Relaxed structures: Cc Cu2GeSe3(010) on Fm-3m PbTe(110)

2 cells of Cu2GeSe3(010) on 3 of PbTe(110), with [101] along [1-1-2]; the film is strained by +2.2% and +1.3% in the plane and −1.4% along its normal. The learned potential PET-MAD placed the film on the substrate, for up to three pairs of terminations. DFT then relaxed up to 6 Å on each side of the interface, with the rest of the substrate held and the rest of the film rigid, and the same atoms of each slab alone.

The interface (32 Cu, 16 Ge, 30 Pb, 48 Se and 30 Te atoms), relaxed in r2SCAN+rVV10:
156
Lattice="4.6017 6.5078 0 -9.2034 6.5078 0 0 0 60.48" pbc="T T F"
Te -6.905 6.439 7.785
Te -2.303 6.439 7.785
Te 2.298 6.439 7.785
Pb -2.302 3.416 7.962
Pb 2.299 3.416 7.962
Pb -2.302 9.924 7.962
Pb -4.602 6.506 9.893
Pb 0 6.506 9.893
Pb 4.601 6.506 9.893
Te -0.003 3.228 10.016
Te -4.604 9.736 10.016
Te -0.003 9.736 10.016
Pb -2.301 3.254 12.427
Pb 2.301 3.254 12.427
Te -6.902 6.508 12.427
Te -2.301 6.508 12.427
Te 2.301 6.508 12.427
Pb -2.301 9.762 12.427
Pb 0 0 14.728
Te -4.602 3.254 14.728
Te 0 3.254 14.728
Pb -4.602 6.508 14.728
Pb 0 6.508 14.728
Te -4.602 9.762 14.728
Pb -2.301 3.254 17.028
Pb 2.301 3.254 17.028
Te -6.902 6.508 17.028
Te -2.301 6.508 17.028
Te 2.301 6.508 17.028
Pb -2.301 9.762 17.028
Pb 0 0 19.329
Te -4.602 3.254 19.329
Te 0 3.254 19.329
Pb -4.602 6.508 19.329
Pb 0 6.508 19.329
Te -4.602 9.762 19.329
Pb -2.301 3.254 21.63
Pb 2.301 3.254 21.63
Te -6.902 6.508 21.63
Te -2.301 6.508 21.63
Te 2.301 6.508 21.63
Pb -2.301 9.762 21.63
Pb 0 0 23.931
Te -4.602 3.254 23.931
Te 0 3.254 23.931
Pb -4.602 6.508 23.931
Pb 0 6.508 23.931
Te -4.602 9.762 23.931
Pb -2.246 3.327 26.224
Te -2.232 6.512 26.2
Pb -6.845 9.76 26.319
Te -6.986 6.49 26.354
Pb -2.303 9.757 26.413
Te 2.275 6.514 26.528
Pb -4.565 6.588 28.343
Te -0.038 3.221 28.37
Te -4.656 9.76 28.387
Te -4.405 3.217 28.628
Pb 4.533 6.456 28.652
Pb 0.123 6.407 28.76
Ge 2.238 3.242 30.955
Se 1.947 5.819 31.019
Se -2.7 9.391 31.098
Se -0.259 2.737 31.249
Ge -5.071 3.688 31.191
Se -5.071 6.112 31.253
Cu 3.92 6.977 31.54
Cu -2.984 7.152 31.692
Cu 0.861 6.843 32.934
Se -3.758 2.748 32.973
Cu -1.527 3.598 33.065
Se -8.382 5.93 33.092
Se -1.415 6.005 33.052
Cu -3.826 9.984 33.093
Cu -6.194 6.932 33.225
Se -6.093 9.303 33.204
Cu -4.905 3.483 34.948
Se 1.979 5.994 34.948
Ge -0.263 0.392 34.967
Se -0.355 2.807 34.981
Se -4.886 5.94 35
Ge -2.538 6.921 34.964
Se -2.6 9.305 35.031
Cu 1.891 3.584 35.075
Se -3.784 2.792 36.962
Cu -1.49 3.515 36.958
Se -8.337 5.979 36.972
Se -1.434 5.979 36.972
Ge -5.993 6.917 36.987
Ge 0.91 6.917 36.987
Se -6.084 9.3 36.962
Cu -3.79 10.023 36.958
Cu -0.34 0.362 38.862
Se -0.283 2.762 38.881
Cu -4.944 3.614 38.899
Cu 1.959 3.614 38.899
Se -4.882 6.014 38.884
Se 2.02 6.014 38.884
Cu -2.641 6.869 38.862
Se -2.584 9.269 38.881
Se -3.737 2.726 40.793
Ge -1.392 3.663 40.78
Se -8.384 6.047 40.803
Se -1.482 6.047 40.803
Cu -6.091 6.774 40.805
Cu 0.812 6.774 40.805
Se -6.038 9.233 40.793
Ge -3.693 10.171 40.78
Cu -0.339 0.261 42.768
Se -0.283 2.725 42.782
Ge -4.843 3.663 42.797
Ge 2.06 3.663 42.797
Se -4.934 6.046 42.772
Se 1.969 6.046 42.772
Cu -2.64 6.769 42.768
Se -2.584 9.233 42.782
Se -3.732 2.76 44.694
Cu -1.491 3.615 44.672
Se -8.336 6.016 44.691
Se -1.434 6.016 44.691
Cu -6.095 6.868 44.709
Cu 0.808 6.868 44.709
Se -6.033 9.268 44.694
Cu -3.791 10.123 44.672
Ge -0.241 0.409 46.589
Se -0.331 2.793 46.613
Cu -4.94 3.52 46.615
Cu 1.962 3.52 46.615
Se -4.888 5.98 46.603
Se 2.015 5.98 46.603
Ge -2.542 6.917 46.589
Se -2.632 9.301 46.613
Se -3.785 2.783 48.569
Cu -1.493 3.511 48.597
Se -8.331 5.989 48.593
Se -1.428 5.988 48.593
Ge -5.974 6.906 48.617
Ge 0.929 6.906 48.617
Se -6.086 9.291 48.569
Cu -3.794 10.019 48.597
Cu -0.306 0.35 50.539
Se -0.244 2.768 50.532
Se -4.871 5.99 50.497
Se 2.031 5.99 50.497
Cu -2.607 6.857 50.539
Se -2.545 9.276 50.532
Cu -4.844 3.542 50.593
Cu 2.059 3.542 50.593
Cu -6.455 7.146 51.83
Cu 0.448 7.146 51.83
Ge -1.805 3.831 51.915
Ge -4.106 10.339 51.915
Se -3.772 2.839 52.645
Se -8.443 6.048 52.562
Se -1.54 6.048 52.562
Se -6.073 9.346 52.645

The strained slab of Cc Cu2GeSe3(010) alone (32 Cu, 16 Ge and 48 Se atoms), relaxed in r2SCAN+rVV10:
96
Lattice="4.6017 6.5078 0 -9.2034 6.5078 0 0 0 35.84" pbc="T T F"
Se -0.348 2.813 7.089
Se -2.648 9.322 7.09
Se -4.994 6.045 7.162
Se 1.907 6.044 7.162
Cu -0.715 0.619 7.85
Ge -5.274 3.819 7.825
Ge 1.627 3.818 7.824
Cu -3.015 7.128 7.85
Cu -1.415 3.561 9.11
Cu -3.717 10.067 9.11
Se -3.7 2.747 9.187
Se -8.348 5.984 9.216
Se -1.444 5.985 9.216
Cu -6.094 6.839 9.158
Cu 0.81 6.84 9.158
Se -6.002 9.254 9.187
Ge -0.241 0.396 11.105
Se -0.347 2.781 11.133
Cu -4.955 3.514 11.102
Cu 1.947 3.514 11.102
Se -4.892 5.976 11.113
Se 2.011 5.975 11.113
Ge -2.542 6.904 11.105
Se -2.648 9.289 11.133
Se -3.804 2.777 13.096
Cu -1.51 3.5 13.092
Se -8.357 5.964 13.106
Se -1.455 5.964 13.106
Ge -6.014 6.902 13.121
Ge 0.889 6.902 13.121
Se -6.105 9.285 13.096
Cu -3.811 10.008 13.092
Cu -0.361 0.347 14.996
Se -0.304 2.747 15.015
Cu -4.965 3.599 15.033
Cu 1.938 3.599 15.033
Se -4.903 5.999 15.018
Se 2 5.999 15.018
Cu -2.662 6.854 14.996
Se -2.605 9.254 15.015
Se -3.758 2.711 16.927
Ge -1.413 3.648 16.914
Se -8.405 6.032 16.937
Se -1.502 6.032 16.937
Cu -6.112 6.759 16.939
Cu 0.791 6.759 16.939
Se -6.059 9.218 16.927
Ge -3.714 10.156 16.914
Se -0.304 2.71 18.916
Ge -4.863 3.648 18.931
Ge 2.039 3.648 18.931
Se -4.955 6.031 18.906
Se 1.948 6.031 18.906
Cu -2.661 6.754 18.902
Cu 4.242 6.754 18.902
Se -2.605 9.218 18.916
Se -3.753 2.745 20.828
Cu -1.511 3.6 20.806
Se -8.357 6 20.825
Se -1.454 6 20.825
Cu -6.115 6.853 20.843
Cu 0.787 6.853 20.843
Se -6.053 9.253 20.828
Cu -3.812 10.108 20.806
Ge -0.262 0.394 22.724
Se -0.352 2.778 22.747
Cu 1.941 3.505 22.749
Se -4.908 5.965 22.737
Se 1.994 5.964 22.737
Ge -2.563 6.902 22.724
Se -2.653 9.286 22.747
Cu -0.359 10.013 22.749
Se -3.806 2.768 24.703
Cu -1.514 3.496 24.731
Se -8.351 5.973 24.727
Se -1.449 5.973 24.727
Se -6.107 9.276 24.703
Cu -3.815 10.004 24.731
Ge -5.995 6.891 24.751
Ge 0.908 6.891 24.751
Se -4.892 5.975 26.631
Se 2.01 5.975 26.631
Cu -0.327 0.335 26.673
Se -0.264 2.753 26.666
Cu -4.864 3.527 26.727
Cu 2.038 3.527 26.727
Cu -2.627 6.842 26.673
Se -2.565 9.261 26.666
Ge -1.826 3.816 28.049
Cu -6.476 7.131 27.964
Cu 0.427 7.131 27.964
Ge -4.127 10.324 28.049
Se -8.464 6.033 28.696
Se -1.561 6.033 28.696
Se -3.793 2.823 28.779
Se -6.094 9.331 28.779
